Relaxed point defects in LiTa5O13 (Pmc21)

Each is one defect in a periodic cell, named by the atoms that it adds and removes. Nearby atoms may have rearranged, and its site needn't be the most stable one. Unless it was free, the lattice is the bulk crystal's, which may come from another functional.

One O vacancy (Li8O103Ta40, charge +2), loosely relaxed in r2SCAN:
151
Lattice="7.7034 -6.1903 0 -7.7034 -6.1903 0 0 0 -18.6286" pbc="T T T"
O -0.001 -6.263 -18.225
O -3.862 -6.353 -17.8
O 3.86 -6.354 -17.8
O -0.002 -0.175 -17.667
Ta -0.001 -4.646 -17.14
Ta -3.853 -4.666 -16.993
Ta 3.85 -4.666 -16.994
Ta -0.002 -10.857 -16.911
O -3.851 -8.758 -16.923
O 3.848 -8.759 -16.923
O -0.002 -8.713 -16.882
O -0.002 -2.617 -16.901
O -1.921 -4.556 -16.754
O 1.918 -4.556 -16.752
O -1.918 -10.705 -16.619
O 1.915 -10.705 -16.619
O -0.001 -5.782 -15.463
O -5.795 -7.556 -15.317
O -1.932 -7.603 -15.264
O 1.929 -7.603 -15.264
O 5.792 -7.556 -15.316
Ta -3.857 -7.881 -15.153
Ta 3.854 -7.881 -15.153
O -3.838 -5.697 -15.19
Li -1.894 -5.658 -15.173
Li 1.891 -5.658 -15.173
O 3.836 -5.697 -15.19
O -0.002 -11.871 -15.116
Ta -0.002 -7.846 -15.057
Li -5.766 -5.653 -15.081
Li 5.763 -5.652 -15.08
Ta -0.001 -1.674 -15.128
O -3.83 -3.33 -14.283
O 3.827 -3.33 -14.283
O -0.002 -9.507 -14.208
O -0.002 -3.321 -14.243
O -0.001 -6.971 -13.257
O -1.899 -5.07 -13.306
O 1.896 -5.07 -13.306
O -3.89 -7.072 -13.242
O 3.887 -7.072 -13.242
O -5.773 -5.056 -13.228
O 5.77 -5.056 -13.227
O -0.001 -0.905 -13.202
Ta -3.836 -4.979 -13.071
Ta 3.832 -4.979 -13.071
Ta -0.001 -11.165 -13.026
Ta -0.001 -4.883 -13.002
O -3.816 -3.546 -11.683
O 3.813 -3.546 -11.683
O -0.001 -9.743 -11.631
O -0.001 -3.53 -11.618
O -1.918 -7.796 -11.46
O 1.918 -7.796 -11.46
Ta -3.851 -7.771 -11.412
Ta 0.002 -7.768 -11.445
Ta 3.855 -7.771 -11.411
Ta 0.002 -1.535 -11.355
O -1.924 -1.557 -11.307
O 1.924 -1.557 -11.308
O -3.802 -5.795 -11.113
O -0.001 -5.79 -11.073
O 3.8 -5.795 -11.113
O -0.001 -11.983 -11.044
O -1.929 -10.499 -9.644
Ta -0.002 -10.516 -9.592
O 1.926 -10.499 -9.644
Ta -3.848 -4.379 -9.62
Ta -0.002 -4.412 -9.6
Ta 3.846 -4.379 -9.62
O -1.916 -4.255 -9.589
O 1.914 -4.255 -9.589
O -3.799 -8.455 -9.535
O 3.796 -8.455 -9.535
O -0.001 -8.395 -9.55
O -0.001 -2.283 -9.468
O -3.834 -6.033 -8.512
O -0.002 -5.996 -8.476
O 3.831 -6.033 -8.512
O -0.001 -12.14 -8.341
Ta -3.847 -7.722 -7.695
Ta -0.001 -7.721 -7.696
Ta 3.844 -7.722 -7.695
Ta -0.002 -1.538 -7.686
O -0.001 -9.783 -7.622
O -3.842 -3.637 -7.576
O 3.84 -3.637 -7.577
O -1.936 -1.63 -7.384
O 1.933 -1.63 -7.383
O -1.913 -7.842 -7.339
O 1.91 -7.842 -7.339
O -0.002 -3.577 -7.315
Ta -0.002 -10.87 -5.981
O -5.786 -4.917 -6.024
O 5.783 -4.917 -6.025
O -3.85 -6.735 -5.869
O -0.002 -6.683 -5.891
O 3.847 -6.736 -5.87
O -1.926 -4.85 -5.872
O 1.923 -4.852 -5.875
Li -5.75 -6.825 -5.777
Li -1.96 -6.757 -5.786
Li 1.957 -6.758 -5.787
Li 5.747 -6.825 -5.777
Ta -3.856 -4.531 -5.834
Ta 3.852 -4.532 -5.834
O -0.002 -0.671 -5.785
Ta 0 -4.598 -5.708
O -0.001 -9.171 -5.063
O -3.858 -9.117 -4.913
O 3.855 -9.117 -4.913
O 0.004 -3.257 -4.322
O -0.001 -11.455 -3.961
Ta -0.001 -7.633 -3.926
O -1.944 -7.45 -3.949
O 1.941 -7.45 -3.949
O -5.804 -7.373 -3.934
O 5.801 -7.374 -3.935
O -3.866 -5.371 -3.922
O 3.865 -5.372 -3.924
Ta -3.859 -7.424 -3.727
Ta 3.853 -7.423 -3.727
O -0.003 -5.669 -3.726
Ta -0.002 -1.048 -3.658
Ta 0.017 -4.237 -2.384
O -3.949 -8.796 -2.305
O 3.952 -8.797 -2.305
O -1.919 -10.577 -2.242
O 1.932 -10.578 -2.241
O 0 -8.503 -2.206
O -0.004 -2.332 -2.166
Ta 0.021 -10.674 -2.098
Ta -3.82 -4.595 -2.113
O -1.861 -4.604 -2.136
O 1.873 -4.594 -2.145
Ta 3.862 -4.592 -2.116
O -3.87 -6.537 -1.764
O 3.871 -6.537 -1.765
O 0.003 -0.165 -1.709
O 0.002 -3.877 -0.351
O -1.917 -8.059 -0.346
O 1.915 -8.059 -0.346
Ta -3.857 -8.003 -0.285
Ta 3.852 -8.002 -0.286
O -1.926 -1.847 -0.267
O 1.922 -1.846 -0.268
O 0.001 -10.199 -0.192
O -3.89 -3.965 -0.234
O 3.887 -3.966 -0.234
Ta -0.002 -1.764 -0.188
Ta -0.002 -8.074 -0.115

One O vacancy (Li8O103Ta40), loosely relaxed in r2SCAN:
151
Lattice="7.7034 -6.1903 0 -7.7034 -6.1903 0 0 0 -18.6286" pbc="T T T"
O 0.003 -6.022 -18.529
O -3.863 -6.301 -17.837
O 3.86 -6.301 -17.838
O 0 -0.11 -17.774
Ta -0.001 -4.558 -17.062
Ta -0.001 -10.804 -17.01
O 0 -8.561 -16.997
Ta -3.865 -4.635 -16.974
Ta 3.864 -4.635 -16.974
O -3.842 -8.713 -16.907
O 3.84 -8.713 -16.907
O 0 -2.568 -16.84
O -1.931 -4.53 -16.715
O 1.93 -4.529 -16.715
O -1.908 -10.676 -16.614
O 1.906 -10.676 -16.614
O -0.001 -5.88 -15.586
O -5.789 -7.577 -15.27
O 5.787 -7.577 -15.27
Ta -0.001 -7.899 -15.18
O -1.945 -7.625 -15.205
O 1.944 -7.625 -15.205
O -3.845 -5.716 -15.196
Li -1.89 -5.696 -15.168
Li 1.889 -5.696 -15.168
O 3.843 -5.716 -15.196
O -0.001 -11.921 -15.144
Ta -3.86 -7.891 -15.116
Ta 3.858 -7.891 -15.117
Li -5.782 -5.666 -15.109
Li 5.78 -5.666 -15.109
Ta -0.001 -1.689 -15.079
O -0.001 -9.568 -14.324
O -3.819 -3.361 -14.286
O 3.818 -3.361 -14.286
O -0.001 -3.388 -14.245
O 0 -6.998 -13.262
O -1.893 -5.09 -13.31
O 1.892 -5.09 -13.31
O -3.884 -7.086 -13.216
O 3.882 -7.086 -13.216
O -5.764 -5.07 -13.25
O 5.762 -5.07 -13.25
O -0.001 -0.935 -13.18
Ta -0.001 -11.183 -13.087
Ta -3.833 -4.995 -13.064
Ta 3.832 -4.995 -13.064
Ta -0.001 -4.909 -12.934
O -0.001 -9.717 -11.711
O -3.813 -3.539 -11.695
O 3.811 -3.54 -11.695
O -0.001 -3.52 -11.606
Ta 0.001 -7.769 -11.451
Ta -3.849 -7.778 -11.374
O -1.925 -7.776 -11.397
O 1.925 -7.777 -11.397
Ta 3.851 -7.778 -11.374
O -5.779 -7.729 -11.271
O 5.779 -7.729 -11.271
Ta 0.001 -1.524 -11.294
O -0.001 -11.949 -11.127
O -3.816 -5.791 -11.117
O 0 -5.795 -11.051
O 3.814 -5.791 -11.117
O -1.93 -10.498 -9.677
O 1.928 -10.498 -9.677
Ta -0.001 -10.55 -9.611
Ta -3.848 -4.396 -9.603
Ta 3.847 -4.396 -9.603
O -1.924 -4.298 -9.625
O 1.922 -4.298 -9.625
O -3.816 -8.466 -9.508
O 3.814 -8.467 -9.509
O 0 -8.424 -9.531
Ta -0.001 -4.396 -9.518
O -0.001 -2.303 -9.47
O -0.001 -12.252 -8.556
O -3.85 -6.062 -8.51
O 3.848 -6.062 -8.51
O -0.001 -6.048 -8.449
Ta -0.001 -7.759 -7.659
Ta -3.852 -7.74 -7.653
Ta 3.85 -7.74 -7.653
O -0.001 -9.852 -7.618
O -3.843 -3.655 -7.593
O 3.841 -3.655 -7.593
Ta -0.001 -1.523 -7.641
O -0.001 -3.64 -7.504
O -1.92 -7.861 -7.3
O 1.918 -7.861 -7.301
O -1.937 -1.658 -7.334
O 1.935 -1.658 -7.334
O -5.772 -4.808 -5.963
O 5.77 -4.809 -5.963
O -3.855 -6.675 -5.86
O 3.853 -6.675 -5.86
O -1.918 -4.822 -5.922
O 1.917 -4.822 -5.922
O -0.001 -0.491 -5.912
Ta -0.001 -10.713 -5.812
Li -5.79 -6.717 -5.784
Li -1.937 -6.728 -5.772
O -0.001 -6.67 -5.827
Li 1.935 -6.728 -5.772
Li 5.788 -6.717 -5.783
Ta -3.85 -4.503 -5.812
Ta 3.849 -4.503 -5.812
Ta -0.001 -4.525 -5.732
O -0.001 -9.073 -4.968
O -3.865 -9.04 -4.976
O 3.863 -9.04 -4.976
O -0.001 -2.885 -4.879
O -5.797 -7.302 -3.953
O 5.795 -7.302 -3.952
O -0.001 -11.52 -3.923
O -1.947 -7.35 -3.916
O 1.945 -7.352 -3.917
O -3.823 -5.29 -3.897
O 3.821 -5.29 -3.897
Ta -0.002 -7.36 -3.777
Ta -3.874 -7.402 -3.741
Ta 3.871 -7.402 -3.741
O 0.001 -5.35 -3.748
Ta -0.002 -1.311 -3.658
O -3.948 -8.873 -2.382
O 3.947 -8.873 -2.382
O 0 -8.766 -2.354
O 0.001 -2.676 -2.291
O -1.924 -10.768 -2.068
Ta 0.01 -10.778 -2.127
O 1.929 -10.767 -2.069
Ta -3.827 -4.621 -2.053
Ta 3.847 -4.62 -2.054
O -1.91 -4.806 -1.862
O 1.916 -4.806 -1.858
O -3.923 -6.61 -1.814
O 3.921 -6.611 -1.815
Ta 0.009 -4.968 -1.77
O 0.001 -0.359 -1.774
Ta -0.002 -7.969 -0.472
O -1.927 -7.995 -0.42
O 1.925 -7.997 -0.42
Ta -3.862 -7.985 -0.287
Ta 3.86 -7.985 -0.288
O -1.932 -1.841 -0.282
Ta -0.001 -1.757 -0.339
O 1.93 -1.844 -0.281
O -0.001 -10.114 -0.222
O -3.912 -3.893 -0.194
O 3.912 -3.892 -0.193
O -0.004 -3.738 -0.201

One O vacancy (Li8O103Ta40, charge +1, atomic moments summing to 0.7 μB), loosely relaxed in r2SCAN:
151
Lattice="7.7034 -6.1903 0 -7.7034 -6.1903 0 0 0 -18.6286" pbc="T T T"
O 0.004 -6.014 -18.613
O -3.885 -6.304 -17.844
O 3.881 -6.304 -17.843
O -0.001 -0.124 -17.746
Ta -0.001 -4.584 -17.103
Ta -0.001 -10.814 -16.954
O -0.001 -8.587 -16.984
Ta -3.864 -4.642 -16.977
Ta 3.862 -4.642 -16.977
O -3.849 -8.716 -16.914
O 3.846 -8.716 -16.914
O 0 -2.601 -16.813
O -1.931 -4.548 -16.748
O 1.929 -4.547 -16.748
O -1.907 -10.669 -16.6
O 1.905 -10.669 -16.6
O -0.001 -5.896 -15.635
O -5.79 -7.583 -15.262
O 5.788 -7.583 -15.263
O -1.939 -7.637 -15.215
O 1.937 -7.637 -15.216
O -3.84 -5.722 -15.203
Li -1.885 -5.695 -15.18
Li 1.883 -5.695 -15.18
O 3.838 -5.722 -15.203
O -0.001 -11.931 -15.146
Ta -3.863 -7.898 -15.12
Ta -0.001 -7.889 -15.113
Ta 3.861 -7.898 -15.12
Li -5.775 -5.675 -15.099
Li 5.773 -5.675 -15.099
Ta -0.001 -1.707 -15.074
O -0.001 -9.582 -14.321
O -3.816 -3.369 -14.292
O 3.813 -3.369 -14.292
O -0.001 -3.384 -14.203
O -0.001 -7.002 -13.272
O -1.886 -5.099 -13.31
O 1.883 -5.099 -13.31
O -3.879 -7.089 -13.222
O 3.876 -7.089 -13.223
O -5.764 -5.074 -13.248
O 5.762 -5.075 -13.248
O -0.001 -0.924 -13.176
Ta -0.001 -11.192 -13.069
Ta -3.83 -5.002 -13.065
Ta 3.828 -5.002 -13.065
Ta -0.001 -4.901 -12.909
O -0.001 -9.73 -11.703
O -3.814 -3.549 -11.696
O 3.812 -3.549 -11.696
O -0.001 -3.529 -11.57
Ta -3.848 -7.786 -11.381
O -1.922 -7.789 -11.414
Ta 0.003 -7.776 -11.438
O 1.923 -7.789 -11.414
Ta 3.854 -7.786 -11.381
O -1.924 -1.553 -11.29
O 1.925 -1.553 -11.29
Ta 0.003 -1.525 -11.3
O -0.001 -11.961 -11.096
O -3.815 -5.8 -11.116
O 3.813 -5.8 -11.116
O -0.001 -5.808 -11.042
O -1.927 -10.498 -9.668
O 1.925 -10.498 -9.668
Ta -0.001 -10.551 -9.599
Ta -3.849 -4.401 -9.608
Ta 3.847 -4.401 -9.608
O -1.925 -4.295 -9.621
O 1.923 -4.295 -9.621
O -3.815 -8.467 -9.512
O 3.813 -8.467 -9.512
O -0.001 -8.428 -9.535
Ta -0.001 -4.384 -9.516
O -0.001 -2.276 -9.462
O -0.001 -12.232 -8.498
O -3.855 -6.062 -8.509
O 3.853 -6.062 -8.509
O -0.001 -6.041 -8.449
Ta -3.852 -7.742 -7.66
Ta -0.001 -7.748 -7.673
Ta 3.85 -7.742 -7.659
O -0.001 -9.836 -7.603
O -3.843 -3.654 -7.592
O 3.841 -3.654 -7.592
Ta -0.001 -1.526 -7.636
O -0.001 -3.642 -7.523
O -1.92 -7.855 -7.306
O 1.918 -7.855 -7.306
O -1.934 -1.657 -7.321
O 1.931 -1.657 -7.321
O -5.776 -4.815 -5.969
O 5.774 -4.815 -5.969
O -3.852 -6.676 -5.855
O 3.85 -6.676 -5.855
O -1.918 -4.823 -5.928
O 1.915 -4.823 -5.929
O -0.001 -0.496 -5.861
Ta -0.002 -10.734 -5.83
Li -5.777 -6.719 -5.784
Li -1.948 -6.721 -5.782
O -0.001 -6.691 -5.832
Li 1.945 -6.721 -5.783
Li 5.774 -6.72 -5.783
Ta -3.849 -4.503 -5.817
Ta 3.846 -4.503 -5.817
Ta -0.002 -4.516 -5.748
O -3.856 -9.042 -4.972
O 3.854 -9.042 -4.972
O -0.001 -9.086 -4.94
O -0.001 -2.872 -4.91
O 0 -11.505 -3.914
O -5.795 -7.301 -3.95
O -1.941 -7.338 -3.894
O 1.939 -7.339 -3.895
O 5.793 -7.301 -3.948
O -3.826 -5.291 -3.899
O 3.825 -5.291 -3.899
Ta -0.002 -7.392 -3.845
O 0.001 -5.344 -3.787
Ta -3.874 -7.403 -3.743
Ta 3.871 -7.403 -3.743
Ta -0.001 -1.275 -3.7
O -3.952 -8.869 -2.376
O 3.952 -8.87 -2.377
O 0 -8.676 -2.265
O 0.003 -2.712 -2.344
O -1.914 -10.729 -2.091
Ta 0.014 -10.734 -2.134
O 1.923 -10.728 -2.091
Ta -3.832 -4.624 -2.057
Ta 3.862 -4.623 -2.058
O -1.911 -4.828 -1.877
Ta 0.013 -4.764 -1.852
O 1.92 -4.824 -1.874
O -3.94 -6.606 -1.814
O 3.936 -6.606 -1.814
O 0.002 -0.352 -1.79
O -1.922 -7.968 -0.399
O 1.92 -7.971 -0.399
Ta -3.87 -7.989 -0.292
Ta -0.002 -8.021 -0.301
Ta 3.866 -7.989 -0.292
O -1.924 -1.843 -0.294
O 1.922 -1.847 -0.292
Ta -0.002 -1.699 -0.316
O 0 -10.148 -0.197
O -3.922 -3.895 -0.201
O 3.922 -3.895 -0.2
O -0.006 -3.686 -0.212
